Relaxed surfaces of DyMnOs (Cmcm)

Miller indices refer to the conventional cell with roughly a = 5.3 Å, b = 9.2 Å, c = 8.7 Å. A slab's termination, or an adsorbate's site, needn't be the most stable one. Unless it was free, the lattice is the bulk crystal's, which may come from another functional.

A (010) slab (24 Dy, 24 Mn and 24 Os atoms), relaxed in r2SCAN:
72
Lattice="8.7535 0 0 0 10.5062 0 0 0 27.8566" pbc="T T F"
Mn 2.239 0.002 7.718
Dy 0.374 2.614 7.671
Dy 4.041 2.612 7.672
Mn 2.239 5.255 7.718
Dy 0.374 7.867 7.671
Dy 4.041 7.865 7.672
Os 6.558 1.349 8.695
Os 6.562 3.861 8.702
Os 6.558 6.602 8.695
Os 6.562 9.114 8.702
Mn 4.388 5.234 9.224
Mn 8.745 5.236 9.231
Mn 4.388 10.487 9.224
Mn 8.745 10.489 9.231
Os 2.161 1.37 9.92
Os 2.174 3.847 9.935
Os 2.161 6.623 9.92
Os 2.174 9.101 9.935
Dy 4.939 2.611 10.851
Dy 8.191 2.605 10.876
Mn 6.553 5.239 10.909
Dy 4.939 7.865 10.851
Dy 8.191 7.858 10.876
Mn 6.553 10.492 10.909
Mn 2.2 2.617 12.332
Dy 3.768 5.229 12.328
Mn 2.2 7.87 12.332
Dy 3.768 10.482 12.328
Dy 0.573 5.233 12.393
Dy 0.573 10.486 12.393
Os 6.536 1.257 13.206
Os 6.548 3.949 13.204
Os 6.536 6.51 13.206
Os 6.548 9.202 13.204
Mn 4.364 2.592 13.911
Mn 8.741 2.617 13.946
Mn 4.364 7.845 13.911
Mn 8.741 7.87 13.946
Os 2.171 1.259 14.652
Os 2.159 3.951 14.65
Os 2.171 6.512 14.652
Os 2.159 9.204 14.65
Mn 6.577 2.592 15.525
Dy 4.95 5.229 15.463
Dy 8.145 5.233 15.528
Mn 6.577 7.845 15.525
Dy 4.95 10.482 15.463
Dy 8.145 10.486 15.528
Mn 2.176 5.222 16.947
Mn 2.176 10.475 16.947
Dy 0.562 2.597 17.006
Dy 3.814 2.604 16.98
Dy 0.562 7.85 17.006
Dy 3.814 7.857 16.98
Os 6.551 1.361 17.921
Os 6.538 3.838 17.937
Os 6.551 6.614 17.921
Os 6.538 9.092 17.937
Mn 0.012 5.228 18.633
Mn 4.369 5.225 18.625
Mn 0.012 10.481 18.633
Mn 4.369 10.479 18.625
Os 2.186 1.348 19.154
Os 2.181 3.859 19.162
Os 2.186 6.601 19.154
Os 2.181 9.113 19.162
Mn 6.616 5.206 20.139
Mn 6.616 10.459 20.139
Dy 4.751 2.594 20.186
Dy 8.418 2.597 20.184
Dy 4.751 7.847 20.186
Dy 8.418 7.85 20.184

A (001) slab (16 Dy, 16 Mn and 16 Os atoms, net moment 0.7 μB), relaxed in r2SCAN with the first 26 atoms held:
48
Lattice="5.3554 0 0 -0.1588 9.131 0 0 0 32.847" pbc="T T F"
Mn 2.625 4.544 12.047
Mn -0.132 9.109 12.047
Dy -0.017 3.025 12.621
Dy 2.581 7.591 12.621
Os 1.343 0.799 14.224
Os 2.593 3.009 14.215
Os 3.942 5.364 14.224
Os 5.192 7.575 14.215
Mn 4.009 0.75 14.255
Mn 1.252 5.316 14.255
Dy 5.257 3.069 15.857
Dy 2.5 7.635 15.857
Mn 5.329 0.022 16.423
Mn 2.572 4.587 16.423
Dy 2.616 1.54 16.998
Dy 5.214 6.106 16.998
Os 0.005 1.556 18.592
Os 1.255 3.767 18.601
Mn 3.945 3.815 18.632
Os 2.603 6.122 18.592
Os 3.853 8.332 18.601
Mn 1.188 8.381 18.632
Dy 2.697 1.496 20.233
Dy -0.06 6.062 20.233
Mn 2.625 4.544 20.8
Mn -0.132 9.109 20.8
Mn 2.269 4.723 7.849
Dy 2.558 1.581 8.289
Dy 4.98 6.265 8.256
Mn 3.896 3.839 9.816
Mn 1.135 8.413 9.845
Os 5.266 1.533 9.87
Os 1.155 3.722 9.893
Os 2.557 6.218 9.87
Os 3.802 8.451 9.883
Dy 2.676 1.511 11.49
Dy -0.056 6.065 11.458
Dy -0.011 3.023 21.372
Dy 2.586 7.593 21.374
Os 1.404 0.849 22.967
Mn 4.021 0.763 23.048
Os 2.635 3.053 22.956
Mn 1.272 5.311 22.972
Os 3.951 5.305 22.953
Os 5.222 7.515 22.956
Dy 5.293 3.136 24.551
Dy 2.642 7.479 24.551
Mn -0.033 9.119 24.987

A (011) slab (32 Dy, 32 Mn and 32 Os atoms), relaxed in r2SCAN with the first 36 atoms held:
96
Lattice="10.5062 0 0 5.2083 12.7781 0 0 0 27.8706" pbc="T T F"
Mn 5.239 2.608 11.846
Mn 10.492 2.608 11.846
Dy 7.841 11.283 11.753
Dy 13.094 11.283 11.753
Mn 2.598 6.364 12.347
Mn 7.852 6.364 12.347
Mn 5.259 0.024 12.393
Mn 10.512 0.024 12.393
Mn 5.222 10.142 12.923
Mn 10.476 10.142 12.923
Dy 2.619 1.556 13.056
Dy 7.872 1.556 13.056
Os 3.963 4.334 13.427
Os 6.502 4.346 13.425
Os 9.216 4.334 13.427
Os 11.755 4.346 13.425
Dy 5.225 7.096 13.824
Dy 10.478 7.096 13.824
Dy 7.843 8.999 14.047
Dy 13.096 8.999 14.047
Os 9.103 11.849 14.485
Os 14.356 11.849 14.485
Os 6.563 11.85 14.474
Os 11.817 11.85 14.474
Dy 5.237 1.896 14.942
Dy 10.49 1.896 14.942
Mn 2.59 5.998 15.035
Mn 7.843 5.998 15.035
Mn 5.203 9.755 15.535
Mn 10.456 9.755 15.535
Mn 2.61 3.415 15.582
Mn 7.863 3.415 15.582
Mn 2.618 0.755 16.112
Mn 7.871 0.755 16.112
Dy 5.223 4.947 16.244
Dy 10.476 4.947 16.244
Dy 2.587 2.421 7.762
Dy 7.84 2.421 7.762
Os 3.891 4.978 8.343
Os 6.517 4.96 8.32
Os 9.144 4.978 8.343
Os 11.77 4.96 8.32
Dy 5.236 7.687 8.379
Dy 10.489 7.687 8.379
Mn 7.855 12.054 8.685
Mn 13.108 12.054 8.685
Mn 5.22 2.969 9.245
Mn 10.473 2.969 9.245
Mn 7.871 9.401 9.242
Mn 13.124 9.401 9.242
Mn 7.879 6.728 9.721
Mn 13.133 6.728 9.721
Dy 5.232 11.031 9.802
Dy 10.485 11.031 9.802
Os 1.36 0.972 10.23
Os 3.896 0.962 10.223
Os 6.613 0.972 10.23
Os 9.149 0.962 10.223
Dy 2.617 3.713 10.694
Dy 7.87 3.713 10.694
Dy 5.245 5.624 10.907
Dy 10.498 5.624 10.907
Os 3.992 8.451 11.211
Os 6.479 8.464 11.23
Os 9.246 8.451 11.211
Os 11.732 8.464 11.23
Os 3.83 7.736 16.665
Os 6.578 7.725 16.665
Os 9.083 7.736 16.665
Os 11.831 7.725 16.665
Dy 7.827 10.491 16.968
Dy 13.08 10.491 16.968
Dy 5.182 12.395 17.193
Dy 10.435 12.395 17.193
Os 1.247 2.455 17.696
Os 3.949 2.462 17.686
Os 6.501 2.455 17.696
Os 9.202 2.462 17.686
Dy 2.589 5.24 18.204
Dy 7.842 5.24 18.204
Mn 5.21 9.441 18.216
Mn 10.463 9.441 18.216
Mn 2.582 0.429 18.663
Mn 7.836 0.429 18.663
Mn 5.21 6.85 18.703
Mn 10.464 6.85 18.703
Mn 5.211 4.114 19.275
Mn 10.464 4.114 19.275
Dy 7.834 8.533 19.572
Dy 13.087 8.533 19.572
Os 6.512 11.199 19.56
Os 9.132 11.19 19.577
Os 11.765 11.199 19.56
Os 14.385 11.19 19.577
Dy 5.222 0.944 20.139
Dy 10.475 0.944 20.139

A (021) slab (24 Dy, 24 Mn and 24 Os atoms, net moment 0.7 μB), relaxed in r2SCAN with the first 28 atoms held:
72
Lattice="10.2618 0 0 2.712 10.1501 0 0 0 27.6688" pbc="T T F"
Dy 7.01 3.581 11.653
Dy 8.366 8.657 11.653
Mn 3.943 4.398 11.78
Mn 5.299 9.473 11.78
Mn 10.248 0.01 12.133
Mn 11.604 5.085 12.133
Mn 7.71 0.667 12.446
Mn 9.066 5.742 12.446
Dy 4.658 1.482 12.476
Dy 6.014 6.557 12.476
Dy 9.727 2.854 13.254
Dy 11.083 7.929 13.254
Os 1.853 0.908 13.797
Os 2.513 3.36 13.808
Os 3.209 5.983 13.797
Os 3.869 8.435 13.808
Mn 5.104 4.068 14.128
Mn 6.46 9.143 14.128
Os 6.937 2.181 14.5
Os 7.648 4.8 14.498
Os 8.293 7.256 14.5
Os 9.004 9.875 14.498
Dy 9.322 0.234 15.148
Dy 10.678 5.309 15.148
Dy 4.215 1.586 15.762
Dy 5.571 6.661 15.762
Mn 1.148 2.403 15.889
Mn 2.504 7.478 15.889
Mn 5.38 1.331 7.81
Mn 4.316 7.04 8.11
Mn 2.809 2.002 8.226
Mn 10.484 2.688 8.434
Dy 7.39 3.593 8.425
Mn 11.861 7.75 8.414
Dy 8.667 8.449 8.425
Dy 2.234 4.869 9.079
Dy 3.575 9.94 9.09
Os 3.952 0.191 9.705
Os 4.7 2.976 9.685
Os 6.05 7.924 9.738
Os 5.388 5.388 9.756
Mn 6.568 0.97 9.973
Mn 7.903 6.051 10.079
Os 9.062 1.724 10.402
Os 9.725 4.184 10.387
Os 10.422 6.809 10.377
Os 11.077 9.262 10.386
Dy 3.209 7.3 11.029
Dy 1.863 2.22 11.053
Mn 8.795 3.092 16.281
Mn 10.153 8.179 16.279
Mn 6.275 3.759 16.589
Dy 3.213 4.561 16.579
Mn 7.635 8.84 16.594
Dy 4.586 9.63 16.581
Dy 8.297 5.95 17.313
Dy 6.955 0.871 17.415
Os 10.029 1.382 17.935
Os 10.696 4.013 17.906
Os 11.332 6.434 17.916
Os 12.06 9.034 17.938
Mn 2.281 2.084 18.241
Mn 3.634 7.142 18.26
Os 4.187 0.269 18.486
Os 4.833 2.792 18.513
Os 5.494 5.298 18.507
Os 6.232 7.773 18.504
Dy 8.094 3.38 19.296
Dy 9.258 8.304 19.307
Dy 2.86 4.634 19.767
Dy 4.478 9.659 19.803
Mn 8.807 0.303 19.959
